Relaxed structures: Cmm2 V2MoO8(100) on Fd-3m Si(111)

1 cell of V2MoO8(100) on 6 of Si(111), with [001] along [10-1]; the film is strained by +3.9% and −4.0% in the plane and −0.2% along its normal. The learned potential PET-MAD placed the film on the substrate, for up to three pairs of terminations. DFT then relaxed up to 6 Å on each side of the interface, with the rest of the substrate held and the rest of the film rigid, and the same atoms of each slab alone.

The interface (6 H, 13 Mo, 104 O, 96 Si and 26 V atoms), relaxed in r2SCAN+rVV10:
245
Lattice="3.8403 0 0 0 19.9548 0 0 0 64" pbc="T T F"
H 0.012 0.006 7.694
H 1.932 3.332 7.694
H 0.012 6.657 7.694
H 1.932 9.983 7.694
H 0.012 13.309 7.694
H 1.932 16.635 7.694
Si 0.009 0.004 9.188
Si 1.929 3.33 9.188
Si 0.009 6.655 9.188
Si 1.929 9.981 9.188
Si 0.009 13.307 9.188
Si 1.929 16.633 9.188
Si 1.928 1.111 9.944
Si 0.008 4.437 9.944
Si 1.928 7.763 9.944
Si 0.008 11.088 9.944
Si 1.928 14.414 9.944
Si 0.008 17.74 9.944
Si 1.929 1.112 12.293
Si 0.009 4.438 12.293
Si 1.929 7.764 12.293
Si 0.009 11.09 12.293
Si 1.929 14.415 12.293
Si 0.009 17.741 12.293
Si 0.01 2.22 13.073
Si 1.93 5.546 13.073
Si 0.01 8.872 13.073
Si 1.93 12.198 13.073
Si 0.01 15.523 13.073
Si 1.93 18.849 13.073
Si 0 2.217 15.419
Si 1.92 5.543 15.419
Si 0 8.869 15.419
Si 1.92 12.195 15.419
Si 0 15.52 15.419
Si 1.92 18.846 15.419
Si 0 0 16.203
Si 1.92 3.326 16.203
Si 0 6.652 16.203
Si 1.92 9.977 16.203
Si 0 13.303 16.203
Si 1.92 16.629 16.203
Si 0 0 18.555
Si 1.92 3.326 18.555
Si 0 6.652 18.555
Si 1.92 9.977 18.555
Si 0 13.303 18.555
Si 1.92 16.629 18.555
Si 1.92 1.109 19.339
Si 0 4.434 19.339
Si 1.92 7.76 19.339
Si 0 11.086 19.339
Si 1.92 14.412 19.339
Si 0 17.738 19.339
Si 1.92 1.109 21.691
Si 0 4.434 21.691
Si 1.92 7.76 21.691
Si 0 11.086 21.691
Si 1.92 14.412 21.691
Si 0 17.738 21.691
Si 0 2.217 22.474
Si 1.92 5.543 22.474
Si 0 8.869 22.474
Si 1.92 12.195 22.474
Si 0 15.52 22.474
Si 1.92 18.846 22.474
Si 0 2.217 24.826
Si 1.92 5.543 24.826
Si 0 8.869 24.826
Si 1.92 12.195 24.826
Si 0 15.52 24.826
Si 1.92 18.846 24.826
Si 0 0 25.61
Si 1.92 3.326 25.61
Si 0 6.652 25.61
Si 1.92 9.977 25.61
Si 0 13.303 25.61
Si 1.92 16.629 25.61
Si 0.029 0.012 27.947
Si 1.937 3.388 27.931
Si 1.946 16.613 27.899
Si 3.751 6.718 27.989
Si 0.025 13.223 27.97
Si 1.911 9.963 28.098
Si 1.953 14.393 28.63
Si 0.026 17.706 28.631
Si 1.954 1.177 28.662
Si 0.016 4.503 28.693
Si 1.804 7.732 28.94
Si 0.003 11.069 28.98
Si 2.004 14.354 30.948
Si 0.002 17.705 30.932
Si 2.021 1.134 30.986
Si 0.053 4.508 31.023
Si 1.635 7.66 31.399
Si 0.033 11.117 31.453
Si 1.913 18.849 31.509
Si 0.115 2.3 31.703
Si 0.104 15.479 31.716
Si 1.979 5.342 32.112
Si 3.465 8.864 32.183
Si 1.993 12.351 32.181
O 0.194 2.534 33.389
O 0.179 15.123 33.376
O 2.117 4.672 33.634
O 2.796 8.909 33.689
O 2.121 13.041 33.691
O 0.288 18.794 33.821
O 2.182 16.825 33.948
O 2.196 0.81 34.023
V 2.104 2.486 34.005
V 2.099 15.104 33.999
Mo 2.371 18.74 33.972
O 0.273 4.995 35.508
O 2.2 2.942 35.608
V 2.513 5.193 35.641
O 2.353 6.881 35.555
O 0.531 8.838 35.552
Mo 2.257 8.886 35.581
O 2.344 10.819 35.594
O 0.275 12.704 35.552
O 2.195 14.758 35.63
V 2.515 12.536 35.727
O 1.981 18.852 35.766
O 0.305 2.715 37.442
O 2.269 4.733 37.406
O 2.389 8.859 37.398
O 2.262 12.946 37.432
O 0.291 15.068 37.441
O 0.301 18.894 37.525
Mo 2.433 18.977 37.53
O 2.273 0.915 37.562
V 2.547 2.669 37.598
V 2.527 15.225 37.619
O 2.28 16.887 37.58
O 2.292 3.078 39.329
O 0.34 5.154 39.328
V 2.565 5.173 39.324
O 2.294 6.946 39.328
O 0.347 8.878 39.329
Mo 2.469 8.878 39.331
O 2.299 10.811 39.327
O 0.34 12.607 39.329
V 2.564 12.586 39.329
O 2.296 14.68 39.328
O 2.149 18.856 39.329
V 2.565 15.15 41.148
O 2.299 0.833 41.15
O 0.34 2.629 41.152
V 2.564 2.608 41.152
O 2.296 4.702 41.152
O 2.149 8.879 41.152
O 2.292 13.055 41.152
O 0.34 15.131 41.152
O 2.294 16.924 41.151
O 0.347 18.855 41.152
Mo 2.469 18.856 41.155
O 2.292 3.078 42.976
O 0.34 5.154 42.975
V 2.565 5.173 42.971
O 2.294 6.946 42.974
O 0.347 8.878 42.976
Mo 2.469 8.878 42.978
O 2.299 10.811 42.973
O 0.34 12.607 42.976
V 2.564 12.586 42.976
O 2.296 14.68 42.975
O 2.149 18.856 42.975
O 2.299 0.833 44.797
O 0.34 2.629 44.799
V 2.564 2.608 44.799
O 2.296 4.702 44.799
O 2.149 8.879 44.799
O 2.292 13.055 44.799
O 0.34 15.131 44.798
V 2.565 15.15 44.794
O 2.294 16.924 44.798
O 0.347 18.855 44.799
Mo 2.469 18.856 44.801
O 2.292 3.078 46.623
O 0.34 5.154 46.622
V 2.565 5.173 46.618
O 2.294 6.946 46.621
O 0.347 8.878 46.622
Mo 2.469 8.878 46.625
O 2.299 10.811 46.62
O 0.34 12.607 46.622
V 2.564 12.586 46.623
O 2.296 14.68 46.622
O 2.149 18.856 46.622
O 2.299 0.833 48.444
O 0.34 2.629 48.446
V 2.564 2.608 48.446
O 2.296 4.702 48.446
O 2.149 8.879 48.446
O 2.292 13.055 48.446
O 0.34 15.131 48.445
V 2.565 15.15 48.441
O 2.294 16.924 48.445
O 0.347 18.855 48.446
Mo 2.469 18.856 48.448
O 2.292 3.078 50.269
O 0.34 5.154 50.269
V 2.565 5.173 50.265
O 2.294 6.946 50.268
O 0.347 8.878 50.269
Mo 2.469 8.878 50.272
O 2.299 10.811 50.267
O 0.34 12.607 50.269
V 2.564 12.586 50.269
O 2.296 14.68 50.269
O 2.149 18.856 50.269
O 2.359 0.773 51.833
O 2.352 16.976 51.847
V 2.636 2.514 51.951
O 0.387 2.593 52.049
O 2.209 8.885 52.037
O 0.386 15.157 52.048
V 2.635 15.216 51.954
Mo 2.549 18.84 52.052
O 0.411 18.85 52.142
O 2.297 4.553 52.176
O 2.296 13.205 52.176
O 2.327 2.212 53.849
O 0.307 5.107 53.901
V 2.541 5.226 53.882
V 2.54 12.532 53.896
O 0.306 12.66 53.902
O 2.328 15.521 53.85
O 2.176 18.865 53.91
O 2.271 6.912 53.964
O 0.379 8.881 53.96
O 2.274 10.852 53.969
Mo 2.487 8.874 54.185
O 2.218 4.219 55.409
O 2.218 13.526 55.431
V 2.449 2.471 55.479
V 2.451 15.275 55.484
O 0.285 18.849 55.734
Mo 2.389 18.852 55.709
O 0.217 2.389 55.827
O 2.308 8.885 55.849
O 0.218 15.358 55.829
O 2.149 0.574 56.333
O 2.148 17.168 56.325

The strained slab of Cmm2 V2MoO8(100) alone (13 Mo, 104 O and 26 V atoms), relaxed in r2SCAN+rVV10:
143
Lattice="3.8403 0 0 0 19.9548 0 0 0 38.4" pbc="T T F"
O 2.033 19.294 7.109
O 2.177 16.451 7.606
O 0.088 2.534 8.027
O 2.328 8.798 8.217
O 0.314 14.843 8.19
Mo 1.925 18.121 8.305
V 2.327 2.875 8.476
O 2.25 4.547 8.507
O 2.245 13.082 8.458
V 2.562 14.832 8.474
O 0.181 17.979 8.604
Mo 2.531 8.909 9.881
O 2.231 2.533 10.08
O 0.416 8.891 10.064
O 2.29 10.816 10.112
V 2.555 12.497 10.142
O 2.193 18.922 10.054
O 0.324 5.13 10.165
O 2.299 6.954 10.223
O 0.319 12.632 10.207
O 2.372 15.045 10.152
V 2.558 5.304 10.261
O 0.325 2.6 11.92
O 2.27 4.626 11.898
O 2.243 13.151 11.907
Mo 2.484 18.742 11.862
O 0.359 18.825 11.878
O 2.227 8.891 11.97
O 0.392 15.143 11.981
V 1.981 15.08 12.03
O 2.295 16.929 11.973
O 2.298 0.793 12.097
V 2.567 2.469 12.06
O 2.3 3.076 13.74
O 0.348 5.152 13.739
V 2.573 5.171 13.735
O 2.302 6.945 13.738
O 0.356 8.876 13.74
Mo 2.477 8.877 13.742
O 2.307 10.809 13.737
O 0.349 12.605 13.74
V 2.573 12.584 13.74
O 2.304 14.678 13.739
O 2.158 18.855 13.739
O 2.307 0.832 15.561
O 0.349 2.628 15.563
V 2.573 2.607 15.563
O 2.304 4.701 15.563
O 2.158 8.877 15.563
O 2.3 13.053 15.563
O 0.348 15.13 15.562
V 2.573 15.149 15.559
O 2.302 16.922 15.562
O 0.356 18.854 15.563
Mo 2.477 18.854 15.566
O 2.3 3.076 17.387
O 0.348 5.152 17.386
V 2.573 5.171 17.382
O 2.302 6.945 17.385
O 0.356 8.876 17.387
Mo 2.477 8.877 17.389
O 2.307 10.809 17.384
O 0.349 12.605 17.387
V 2.573 12.584 17.387
O 2.304 14.678 17.386
O 2.158 18.855 17.386
O 2.307 0.832 19.208
O 0.349 2.628 19.21
V 2.573 2.607 19.21
O 2.304 4.701 19.209
O 2.158 8.877 19.21
O 2.3 13.053 19.21
O 0.348 15.13 19.209
V 2.573 15.149 19.205
O 2.302 16.922 19.209
O 0.356 18.854 19.21
Mo 2.477 18.854 19.212
O 2.3 3.076 21.033
O 0.348 5.152 21.033
V 2.573 5.171 21.029
O 2.302 6.945 21.032
O 0.356 8.876 21.033
Mo 2.477 8.877 21.036
O 2.307 10.809 21.031
O 0.349 12.605 21.033
V 2.573 12.584 21.033
O 2.304 14.678 21.033
O 2.158 18.855 21.033
O 2.307 0.832 22.854
O 0.349 2.628 22.857
V 2.573 2.607 22.857
O 2.304 4.701 22.856
O 2.158 8.877 22.856
O 2.3 13.053 22.857
O 0.348 15.13 22.856
V 2.573 15.149 22.852
O 2.302 16.922 22.855
O 0.356 18.854 22.857
Mo 2.477 18.854 22.859
O 2.3 3.076 24.68
O 0.348 5.152 24.679
V 2.573 5.171 24.675
O 2.302 6.945 24.679
O 0.356 8.876 24.68
Mo 2.477 8.877 24.683
O 2.307 10.809 24.678
O 0.349 12.605 24.68
V 2.573 12.584 24.68
O 2.304 14.678 24.68
O 2.158 18.855 24.68
O 2.367 0.772 26.244
O 2.361 16.975 26.258
V 2.645 2.512 26.362
O 2.218 8.883 26.448
V 2.644 15.214 26.365
O 0.395 2.591 26.46
O 0.394 15.155 26.459
Mo 2.558 18.839 26.463
O 2.305 4.551 26.587
O 2.305 13.204 26.587
O 0.419 18.849 26.553
O 2.336 2.21 28.26
O 0.315 5.105 28.312
V 2.55 5.224 28.293
V 2.549 12.531 28.307
O 0.315 12.658 28.313
O 2.336 15.52 28.261
O 2.185 18.864 28.321
O 2.279 6.91 28.375
O 0.387 8.879 28.371
O 2.283 10.85 28.38
Mo 2.495 8.872 28.596
O 2.227 4.218 29.82
O 2.226 13.524 29.842
V 2.458 2.47 29.89
V 2.459 15.274 29.895
O 0.293 18.848 30.145
Mo 2.397 18.85 30.119
O 0.226 2.387 30.237
O 0.227 15.357 30.239
O 2.317 8.884 30.26
O 2.158 0.572 30.744
O 2.156 17.166 30.735
